Relaxed structures: Pnnm InS(100) on P63/mmc InSe(0001)

2 cells of InS(100) on 6 of InSe(0001), with [001] along [11-20]; the film is strained by +1.8% and −2.2% in the plane and +0.8% along its normal. The learned potential PET-MAD placed the film on the substrate, for up to three pairs of terminations. DFT then relaxed up to 6 Å on each side of the interface, with the rest of the substrate held and the rest of the film rigid, and the same atoms of each slab alone.

The interface (76 In, 40 S and 36 Se atoms), relaxed in r2SCAN+rVV10:
152
Lattice="4.0256 0 0 0 20.9178 0 0 0 64" pbc="T T F"
Se 0.006 2.33 6.755
Se 2.019 5.816 6.755
Se 0.006 9.303 6.755
Se 2.019 12.789 6.755
Se 0.006 16.275 6.755
Se 2.019 19.762 6.755
In 2.019 1.17 8.024
In 0.006 4.656 8.024
In 2.019 8.142 8.024
In 0.006 11.629 8.024
In 2.019 15.115 8.024
In 0.006 18.601 8.024
In 2.013 1.162 10.822
In 0 4.648 10.822
In 2.013 8.135 10.822
In 0 11.621 10.822
In 2.013 15.107 10.822
In 0 18.594 10.822
Se 0 2.324 12.089
Se 2.013 5.811 12.089
Se 0 9.297 12.089
Se 2.013 12.783 12.089
Se 0 16.269 12.089
Se 2.013 19.756 12.089
Se 2.013 1.162 15.218
Se 0 4.648 15.218
Se 2.013 8.135 15.218
Se 0 11.621 15.218
Se 2.013 15.107 15.218
Se 0 18.594 15.218
In 0 2.324 16.486
In 2.013 5.811 16.486
In 0 9.297 16.486
In 2.013 12.783 16.486
In 0 16.269 16.486
In 2.013 19.756 16.486
In 0 2.324 19.277
In 2.013 5.811 19.277
In 0 9.297 19.277
In 2.013 12.783 19.277
In 0 16.269 19.277
In 2.013 19.756 19.277
Se 2.013 1.162 20.545
Se 0 4.648 20.545
Se 2.013 8.135 20.545
Se 0 11.621 20.545
Se 2.013 15.107 20.545
Se 0 18.594 20.545
Se 0 2.324 23.674
Se 2.013 5.811 23.674
Se 0 9.297 23.674
Se 2.013 12.783 23.674
Se 0 16.269 23.674
Se 2.013 19.756 23.674
In 2.014 1.16 24.923
In 4.024 4.65 24.946
In 2.012 8.135 24.939
In 4.024 11.621 24.939
In 2.014 15.108 24.942
In 0 18.598 24.932
In 2.03 1.139 27.692
In 4.004 4.643 27.738
In 1.991 8.128 27.728
In 3.995 11.621 27.726
In 2.018 15.109 27.733
In 0.01 18.598 27.712
Se 0.02 2.289 28.951
Se 1.987 5.807 29.001
Se 4.005 9.294 28.997
Se 1.979 12.777 28.993
Se 0.009 16.288 28.983
Se 2.023 19.75 28.988
S 3.589 4.155 31.873
S 3.609 14.233 31.892
In 1.576 4.28 33.19
In 1.596 14.584 33.178
S 1.591 16.864 34.322
S 1.578 6.508 34.422
In 1.56 2.005 34.949
In 1.563 12.42 35.057
S 3.576 0.636 35.738
In 3.603 17.011 35.836
In 3.592 6.568 35.924
S 3.579 11.133 35.981
S 3.595 4.161 36.762
S 3.6 14.641 36.765
In 3.591 19.477 37.15
In 3.589 8.991 37.268
In 1.582 3.892 38.329
In 1.587 14.361 38.334
S 1.579 19.969 38.681
S 1.577 9.476 38.797
S 1.583 6.273 39.057
S 1.584 16.748 39.055
In 1.582 1.39 39.527
In 1.582 11.849 39.527
In 3.596 6.617 40.609
In 3.596 17.076 40.609
S 3.594 1.071 41.105
S 3.594 11.53 41.105
S 3.593 4.211 41.294
S 3.593 14.67 41.294
In 3.592 9.124 41.784
In 3.592 19.583 41.784
In 1.578 3.896 42.873
In 1.578 14.355 42.873
S 1.581 9.444 43.363
S 1.581 19.903 43.363
S 1.581 6.303 43.554
S 1.581 16.761 43.554
In 1.582 1.39 44.052
In 1.582 11.849 44.052
In 3.596 6.617 45.134
In 3.596 17.076 45.134
S 3.594 1.071 45.63
S 3.594 11.53 45.63
S 3.593 4.211 45.819
S 3.593 14.67 45.819
In 3.592 9.124 46.309
In 3.592 19.583 46.309
In 1.578 3.896 47.398
In 1.578 14.355 47.398
S 1.581 9.444 47.888
S 1.581 19.903 47.888
S 1.581 6.303 48.079
S 1.581 16.761 48.079
In 1.582 1.39 48.577
In 1.582 11.849 48.577
In 3.596 6.617 49.659
In 3.596 17.076 49.659
S 3.594 1.071 50.154
S 3.594 11.53 50.154
S 3.593 4.211 50.344
S 3.593 14.67 50.344
In 3.595 9.137 50.803
In 3.595 19.596 50.803
In 1.578 3.748 51.883
In 1.578 14.207 51.883
S 1.582 9.387 52.39
S 1.582 19.846 52.39
S 1.594 5.963 53.06
S 1.594 16.422 53.06
In 1.584 1.327 53.257
In 1.584 11.786 53.257
In 3.61 7.236 54.053
In 3.61 17.695 54.053
S 3.597 1.195 54.785
S 3.597 11.654 54.785
In 3.598 9.399 55.962
In 3.598 19.858 55.962
S 1.586 9.095 57.264
S 1.586 19.554 57.264

The strained slab of Pnnm InS(100) alone (40 In and 40 S atoms), relaxed in r2SCAN+rVV10:
80
Lattice="4.0256 0 0 0 20.9178 0 0 0 40.32" pbc="T T F"
S 3.577 3.992 7.427
S 3.58 14.454 7.43
In 1.565 4.21 8.741
In 1.568 14.671 8.744
S 1.575 6.449 9.975
S 1.573 16.911 9.977
In 1.518 2.015 10.601
In 1.548 12.473 10.602
S 3.539 0.683 11.465
In 3.588 6.573 11.48
S 3.564 11.14 11.464
In 3.586 17.034 11.482
S 3.593 4.186 12.375
S 3.59 14.646 12.375
In 3.58 9.024 12.806
In 3.574 19.485 12.807
In 1.58 3.922 13.942
In 1.577 14.381 13.941
S 1.568 9.517 14.339
S 1.561 19.976 14.341
S 1.576 6.308 14.659
S 1.575 16.767 14.659
In 1.574 1.416 15.129
In 1.574 11.875 15.129
In 3.588 6.643 16.211
In 3.588 17.102 16.211
S 3.586 1.097 16.707
S 3.586 11.556 16.707
S 3.585 4.237 16.896
S 3.585 14.695 16.896
In 3.584 9.15 17.386
In 3.584 19.609 17.386
In 1.57 3.921 18.474
In 1.57 14.38 18.474
S 1.572 9.47 18.965
S 1.572 19.928 18.965
S 1.573 6.328 19.156
S 1.573 16.787 19.156
In 1.574 1.416 19.654
In 1.574 11.875 19.654
In 3.588 6.643 20.736
In 3.588 17.102 20.736
S 3.586 1.097 21.232
S 3.586 11.556 21.232
S 3.585 4.237 21.421
S 3.585 14.695 21.421
In 3.584 9.15 21.911
In 3.584 19.609 21.911
In 1.57 3.921 23
In 1.57 14.38 23
S 1.572 9.47 23.49
S 1.572 19.928 23.49
S 1.573 6.328 23.681
S 1.573 16.787 23.681
In 1.574 1.416 24.179
In 1.574 11.875 24.179
In 3.588 6.643 25.261
In 3.588 17.102 25.261
S 3.586 1.097 25.756
S 3.586 11.556 25.756
S 3.585 4.237 25.946
S 3.585 14.695 25.946
In 3.586 9.162 26.404
In 3.586 19.621 26.404
In 1.57 3.773 27.485
In 1.57 14.232 27.485
S 1.574 9.413 27.992
S 1.574 19.872 27.992
S 1.586 5.988 28.662
S 1.586 16.447 28.662
In 1.576 1.353 28.859
In 1.576 11.812 28.859
In 3.602 7.261 29.655
In 3.602 17.72 29.655
S 3.588 1.221 30.387
S 3.588 11.68 30.387
In 3.589 9.424 31.564
In 3.589 19.883 31.564
S 1.577 9.12 32.866
S 1.577 19.579 32.866
